Relaxed structures: Fm-3m LiCl(100) on Pm-3m SrTiO3(100)

5 cells of LiCl(100) on 4 of SrTiO3(100), with [031] along [010]; the film is strained by −2.9% and −2.9% in the plane and +2.2% along its normal. The learned potential PET-MAD placed the film on the substrate, for up to three pairs of terminations. DFT then relaxed up to 6 Å on each side of the interface, with the rest of the substrate held and the rest of the film rigid, and the same atoms of each slab alone.

The interface (40 Cl, 40 Li, 60 O, 20 Sr and 20 Ti atoms), relaxed in r2SCAN+rVV10:
180
Lattice="7.804 0 0 0 7.804 0 0 0 51.84" pbc="T T F"
O 1.989 0.035 6.518
O 5.891 0.035 6.518
O 0.046 1.979 6.524
O 3.948 1.979 6.524
O 1.989 3.937 6.518
O 5.891 3.937 6.518
O 0.046 5.881 6.524
O 3.948 5.881 6.524
Ti 1.89 1.905 6.612
Ti 5.792 1.905 6.612
Ti 1.89 5.806 6.612
Ti 5.792 5.806 6.612
Sr 3.867 3.886 8.352
Sr 7.769 3.886 8.352
Sr 3.867 7.787 8.352
Sr 7.769 7.787 8.352
O 1.97 1.957 8.452
O 5.872 1.957 8.452
O 1.97 5.859 8.452
O 5.872 5.859 8.452
O 1.979 0.001 10.403
O 5.881 0.001 10.403
Ti 1.908 1.948 10.42
Ti 5.81 1.948 10.42
O 0.022 1.952 10.402
O 3.924 1.952 10.402
O 1.979 3.902 10.403
O 5.881 3.902 10.403
Ti 1.908 5.85 10.42
Ti 5.81 5.85 10.42
O 0.022 5.854 10.402
O 3.924 5.854 10.402
Sr 0 0 12.342
Sr 3.902 0 12.342
O 1.951 1.951 12.342
O 5.853 1.951 12.342
Sr 0 3.902 12.342
Sr 3.902 3.902 12.342
O 1.951 5.853 12.342
O 5.853 5.853 12.342
O 1.951 0 14.293
O 5.853 0 14.293
O 0 1.951 14.293
Ti 1.951 1.951 14.293
O 3.902 1.951 14.293
Ti 5.853 1.951 14.293
O 1.951 3.902 14.293
O 5.853 3.902 14.293
O 0 5.853 14.293
Ti 1.951 5.853 14.293
O 3.902 5.853 14.293
Ti 5.853 5.853 14.293
Sr 0 0 16.244
Sr 3.902 0 16.244
O 1.951 1.951 16.244
O 5.853 1.951 16.244
Sr 0 3.902 16.244
Sr 3.902 3.902 16.244
O 1.951 5.853 16.244
O 5.853 5.853 16.244
O 1.951 0 18.195
O 5.853 0 18.195
O 0 1.951 18.195
Ti 1.951 1.951 18.195
O 3.902 1.951 18.195
Ti 5.853 1.951 18.195
O 1.951 3.902 18.195
O 5.853 3.902 18.195
O 0 5.853 18.195
Ti 1.951 5.853 18.195
O 3.902 5.853 18.195
Ti 5.853 5.853 18.195
Sr 3.914 0.009 20.1
Sr 7.791 0.011 20.1
O 1.953 1.952 20.133
O 5.854 1.953 20.124
Sr 3.912 3.888 20.1
Sr 7.79 3.889 20.1
O 5.854 5.854 20.133
O 1.951 5.853 20.164
O 3.902 1.919 22.082
Ti 5.848 1.947 22.14
O 0.004 1.983 22.081
O 1.984 3.915 22.123
O 5.822 3.905 22.083
O 0.014 5.821 22.125
Ti 1.946 5.849 22.109
O 3.889 5.885 22.122
O 1.919 7.79 22.124
O 5.886 7.803 22.08
Ti 1.946 1.947 22.151
Ti 5.847 5.849 22.151
Sr 3.875 0.025 23.862
Sr 0.018 3.866 23.861
Sr 3.927 3.92 23.861
Sr 7.767 7.777 23.862
O 1.956 1.954 24.025
O 5.859 1.952 24.017
O 5.852 5.859 24.026
O 1.954 5.852 24.169
Li 1.951 5.847 26.011
Cl 2.816 0.344 26.941
Cl 1.088 3.531 26.942
Cl 4.262 4.973 26.94
Cl 7.449 6.701 26.944
Cl 5.855 1.933 27.223
Li 0.429 1.213 27.295
Li 3.478 2.661 27.291
Li 6.58 4.311 27.295
Li 5.131 7.361 27.291
Li 2.739 0.307 29.697
Cl 0.423 1.17 29.72
Li 5.856 1.935 29.658
Cl 3.483 2.7 29.719
Li 1.168 3.564 29.694
Cl 6.62 4.306 29.72
Li 4.227 5.052 29.694
Li 7.483 6.622 29.692
Cl 5.09 7.367 29.719
Cl 1.953 5.837 29.755
Cl 2.734 0.374 32.324
Li 0.393 1.154 32.324
Cl 5.855 1.935 32.324
Li 3.514 2.715 32.324
Cl 1.173 3.495 32.324
Li 6.636 4.276 32.324
Cl 4.295 5.056 32.324
Li 1.953 5.837 32.324
Cl 7.416 6.617 32.324
Li 5.075 7.397 32.324
Li 2.734 0.374 34.922
Cl 0.393 1.154 34.922
Li 5.855 1.935 34.922
Cl 3.514 2.715 34.922
Li 1.173 3.495 34.922
Cl 6.636 4.276 34.922
Li 4.295 5.056 34.922
Cl 1.953 5.837 34.922
Li 7.416 6.617 34.922
Cl 5.075 7.397 34.922
Cl 2.734 0.374 37.52
Li 0.393 1.154 37.52
Cl 5.855 1.935 37.52
Li 3.514 2.715 37.52
Cl 1.173 3.495 37.52
Li 6.636 4.276 37.52
Cl 4.295 5.056 37.52
Li 1.953 5.837 37.52
Cl 7.416 6.617 37.52
Li 5.075 7.397 37.52
Li 2.734 0.374 40.118
Cl 0.393 1.154 40.118
Li 5.855 1.935 40.118
Cl 3.514 2.715 40.118
Li 1.173 3.495 40.118
Cl 6.636 4.276 40.118
Li 4.295 5.056 40.118
Cl 1.953 5.837 40.118
Li 7.416 6.617 40.118
Cl 5.075 7.397 40.118
Cl 2.734 0.372 42.685
Cl 5.855 1.933 42.685
Cl 1.173 3.493 42.685
Cl 4.295 5.054 42.685
Cl 7.416 6.615 42.685
Li 0.399 1.156 42.753
Li 3.52 2.717 42.753
Li 6.642 4.278 42.753
Li 1.959 5.839 42.753
Li 5.081 7.399 42.753
Li 2.736 0.374 45.141
Li 5.858 1.935 45.141
Li 1.176 3.495 45.141
Li 4.297 5.056 45.141
Li 7.419 6.617 45.141
Cl 0.394 1.152 45.33
Cl 3.515 2.712 45.33
Cl 6.637 4.273 45.33
Cl 1.955 5.834 45.33
Cl 5.076 7.395 45.33

The strained slab of Fm-3m LiCl(100) alone (40 Cl and 40 Li atoms), relaxed in r2SCAN+rVV10:
80
Lattice="7.804 0 0 0 7.804 0 0 0 32" pbc="T T F"
Cl 2.735 0.371 6.888
Cl 5.856 1.932 6.89
Cl 1.174 3.492 6.888
Cl 4.296 5.053 6.888
Cl 7.416 6.615 6.887
Li 0.398 1.155 7.09
Li 3.513 2.713 7.088
Li 6.638 4.278 7.09
Li 1.955 5.834 7.089
Li 5.079 7.393 7.089
Li 5.857 1.935 9.44
Li 2.736 0.373 9.456
Cl 0.393 1.153 9.538
Cl 3.516 2.714 9.538
Li 1.176 3.497 9.465
Cl 6.637 4.274 9.538
Li 4.295 5.057 9.458
Cl 1.955 5.836 9.539
Li 7.42 6.616 9.458
Cl 5.076 7.397 9.538
Cl 2.735 0.374 12.107
Li 0.393 1.155 12.107
Cl 5.856 1.935 12.107
Li 3.515 2.716 12.107
Cl 1.174 3.496 12.107
Li 6.636 4.276 12.107
Cl 4.295 5.057 12.107
Li 1.954 5.837 12.107
Cl 7.417 6.617 12.107
Li 5.076 7.398 12.107
Li 2.735 0.374 14.705
Cl 0.393 1.155 14.705
Li 5.856 1.935 14.705
Cl 3.515 2.716 14.705
Li 1.174 3.496 14.705
Cl 6.636 4.276 14.705
Li 4.295 5.057 14.705
Cl 1.954 5.837 14.705
Li 7.417 6.617 14.705
Cl 5.076 7.398 14.705
Cl 2.735 0.374 17.303
Li 0.393 1.155 17.303
Cl 5.856 1.935 17.303
Li 3.515 2.716 17.303
Cl 1.174 3.496 17.303
Li 6.636 4.276 17.303
Cl 4.295 5.057 17.303
Li 1.954 5.837 17.303
Cl 7.417 6.617 17.303
Li 5.076 7.398 17.303
Li 2.735 0.374 19.902
Cl 0.393 1.155 19.902
Li 5.856 1.935 19.902
Cl 3.515 2.716 19.902
Li 1.174 3.496 19.902
Cl 6.636 4.276 19.902
Li 4.295 5.057 19.902
Cl 1.954 5.837 19.902
Li 7.417 6.617 19.902
Cl 5.076 7.398 19.902
Cl 2.735 0.372 22.469
Li 0.399 1.157 22.536
Cl 5.856 1.933 22.469
Li 3.521 2.717 22.536
Cl 1.174 3.494 22.469
Li 6.643 4.278 22.536
Cl 4.295 5.055 22.469
Li 1.96 5.839 22.536
Cl 7.417 6.615 22.469
Li 5.082 7.4 22.536
Li 2.737 0.374 24.924
Li 5.859 1.935 24.924
Li 1.177 3.496 24.924
Li 4.298 5.056 24.924
Li 7.42 6.617 24.924
Cl 0.395 1.152 25.113
Cl 3.516 2.713 25.113
Cl 6.638 4.274 25.113
Cl 1.956 5.834 25.113
Cl 5.077 7.395 25.113

The interface (40 Cl, 40 Li, 60 O, 20 Sr and 20 Ti atoms), relaxed in r2SCAN+rVV10:
180
Lattice="7.804 0 0 0 7.804 0 0 0 51.84" pbc="T T F"
O 1.948 1.948 6.553
O 5.85 1.948 6.553
O 1.948 5.85 6.553
O 5.85 5.85 6.553
Sr 0.004 0.002 6.762
Sr 3.906 0.002 6.762
Sr 0.004 3.904 6.762
Sr 3.906 3.904 6.762
O 3.901 1.949 8.499
O 7.803 1.949 8.499
Ti 1.952 1.952 8.454
Ti 5.854 1.952 8.454
O 1.95 3.9 8.498
O 5.852 3.9 8.498
Ti 1.952 5.854 8.454
O 3.901 5.851 8.499
Ti 5.854 5.854 8.454
O 7.803 5.851 8.499
O 1.95 7.802 8.498
O 5.852 7.802 8.498
Sr 0.002 0.001 10.507
Sr 3.904 0.001 10.507
O 1.95 1.949 10.465
O 5.852 1.949 10.465
Sr 0.002 3.903 10.507
Sr 3.904 3.903 10.507
O 1.95 5.851 10.465
O 5.852 5.851 10.465
O 1.951 0 12.4
O 5.853 0 12.4
O 0 1.951 12.4
Ti 1.951 1.951 12.4
O 3.902 1.951 12.4
Ti 5.853 1.951 12.4
O 1.951 3.902 12.4
O 5.853 3.902 12.4
O 0 5.853 12.4
Ti 1.951 5.853 12.4
O 3.902 5.853 12.4
Ti 5.853 5.853 12.4
Sr 0 0 14.351
Sr 3.902 0 14.351
O 1.951 1.951 14.351
O 5.853 1.951 14.351
Sr 0 3.902 14.351
Sr 3.902 3.902 14.351
O 1.951 5.853 14.351
O 5.853 5.853 14.351
O 1.951 0 16.302
O 5.853 0 16.302
O 0 1.951 16.302
Ti 1.951 1.951 16.302
O 3.902 1.951 16.302
Ti 5.853 1.951 16.302
O 1.951 3.902 16.302
O 5.853 3.902 16.302
O 0 5.853 16.302
Ti 1.951 5.853 16.302
O 3.902 5.853 16.302
Ti 5.853 5.853 16.302
Sr 0 0 18.253
Sr 3.902 0 18.253
O 1.951 1.951 18.253
O 5.853 1.951 18.253
Sr 0 3.902 18.253
Sr 3.902 3.902 18.253
O 1.951 5.853 18.253
O 5.853 5.853 18.253
O 7.796 1.998 20.14
O 2.001 3.906 20.142
O 5.79 3.912 20.131
O 7.801 5.824 20.131
O 1.907 0.006 20.244
Ti 1.956 1.949 20.191
O 3.892 1.913 20.247
Ti 5.889 1.95 20.189
Ti 1.952 5.821 20.188
Ti 5.884 5.819 20.186
O 3.898 5.904 20.247
O 5.888 0.013 20.251
O 1.812 2.065 22.15
O 5.942 2.112 22.149
O 1.825 5.744 22.147
O 5.979 5.752 22.147
Sr 3.923 7.786 22.13
Sr 3.934 3.885 22.192
Sr 0.024 7.773 22.202
Sr 0.026 3.882 22.326
O 5.814 0.042 23.842
O 3.892 5.885 23.844
O 1.956 0.012 23.868
O 3.865 1.962 23.867
Ti 2.038 1.847 24.006
Ti 5.862 1.857 24.01
Ti 2.076 5.824 24.01
Ti 5.903 5.836 24.021
O 7.742 1.945 24.25
O 1.959 3.934 24.246
O 7.777 5.928 24.242
O 5.797 3.977 24.253
Li 7.718 1.895 26.186
Li 2.033 3.859 26.178
Li 5.679 4.002 26.19
Li 0.062 6.054 26.176
Cl 5.438 1.763 26.54
Cl 2.339 6.097 26.549
Cl 5.613 6.292 26.53
Cl 2.141 1.587 26.558
Li 3.885 0.034 27.031
Cl 7.772 3.96 27.232
Cl 3.887 0.062 29.502
Cl 7.002 1.588 29.749
Cl 2.363 3.181 29.742
Li 7.787 3.967 29.666
Cl 5.409 4.751 29.747
Cl 0.769 6.346 29.741
Li 1.516 0.881 29.854
Li 4.702 2.433 29.858
Li 3.07 5.498 29.853
Li 6.256 7.053 29.857
Li 3.886 0.065 32.33
Cl 1.545 0.845 32.33
Li 7.008 1.626 32.33
Cl 4.666 2.406 32.33
Li 2.325 3.186 32.33
Cl 7.788 3.967 32.33
Li 5.447 4.747 32.33
Cl 3.106 5.528 32.33
Li 0.764 6.308 32.33
Cl 6.227 7.088 32.33
Cl 3.886 0.065 34.928
Li 1.545 0.845 34.928
Cl 7.008 1.626 34.928
Li 4.666 2.406 34.928
Cl 2.325 3.186 34.928
Li 7.788 3.967 34.928
Cl 5.447 4.747 34.928
Li 3.106 5.528 34.928
Cl 0.764 6.308 34.928
Li 6.227 7.088 34.928
Li 3.886 0.065 37.527
Cl 1.545 0.845 37.527
Li 7.008 1.626 37.527
Cl 4.666 2.406 37.527
Li 2.325 3.186 37.527
Cl 7.788 3.967 37.527
Li 5.447 4.747 37.527
Cl 3.106 5.528 37.527
Li 0.764 6.308 37.527
Cl 6.227 7.088 37.527
Cl 3.886 0.065 40.125
Li 1.545 0.845 40.125
Cl 7.008 1.626 40.125
Li 4.666 2.406 40.125
Cl 2.325 3.186 40.125
Li 7.788 3.967 40.125
Cl 5.447 4.747 40.125
Li 3.106 5.528 40.125
Cl 0.764 6.308 40.125
Li 6.227 7.088 40.125
Cl 1.545 0.843 42.692
Cl 4.666 2.404 42.692
Cl 7.788 3.965 42.692
Cl 3.106 5.526 42.692
Cl 6.227 7.086 42.692
Li 3.892 0.067 42.759
Li 7.014 1.627 42.759
Li 2.331 3.188 42.759
Li 5.453 4.749 42.759
Li 0.77 6.31 42.759
Li 1.548 0.845 45.147
Li 4.669 2.406 45.147
Li 7.791 3.967 45.147
Li 3.108 5.527 45.147
Li 6.23 7.088 45.147
Cl 3.887 0.062 45.336
Cl 7.009 1.623 45.336
Cl 2.327 3.184 45.336
Cl 5.448 4.745 45.336
Cl 0.766 6.305 45.336
